Relaxed crystal structures

Na2LiAuSe2 (Ibam), relaxed in r2SCAN:
{"group": "Ibam", "cell": {"a": 6.589, "b": 12.086, "c": 7.093}, "sites": [["Na", "8g", 0, 0.2826, 0.25], ["Li", "4a", 0, 0, 0.25], ["Au", "4d", 0.5, 0, 0], ["Se", "8j", 0.2027, 0.1218, 0]]}

Au2S (Pn-3m), relaxed in r2SCAN:
{"group": "Pn-3m", "origin": 1, "cell": {"a": 5.279}, "sites": [["S", "2a", 0, 0, 0], ["Au", "4b", 0.25, 0.25, 0.25]]}

Au2Se (Pn-3m), relaxed in r2SCAN:
{"group": "Pn-3m", "origin": 1, "cell": {"a": 5.535}, "sites": [["Se", "2a", 0, 0, 0], ["Au", "4b", 0.25, 0.25, 0.25]]}

Li3AuTe2 (Pn-3m), relaxed in r2SCAN:
{"group": "Pn-3m", "origin": 1, "cell": {"a": 6.536}, "sites": [["Au", "2a", 0, 0, 0], ["Te", "4b", 0.25, 0.25, 0.25], ["Li", "6d", 0, 0.5, 0.5]]}

Li3AuS2 (Ibam), relaxed in r2SCAN:
{"group": "Ibam", "cell": {"a": 5.785, "b": 11.267, "c": 6.294}, "sites": [["Li", "8g", 0, 0.2722, 0.25], ["Li", "4a", 0, 0, 0.25], ["Au", "4d", 0.5, 0, 0], ["S", "8j", 0.2069, 0.141, 0]]}

CuAuS (Fd-3m), relaxed in r2SCAN:
{"group": "Fd-3m", "origin": 2, "cell": {"a": 10.275}, "sites": [["Au", "16c", 0, 0, 0], ["Cu", "16d", 0.5, 0.5, 0.5], ["S", "8a", 0.125, 0.125, 0.125], ["S", "8b", 0.375, 0.375, 0.375]]}
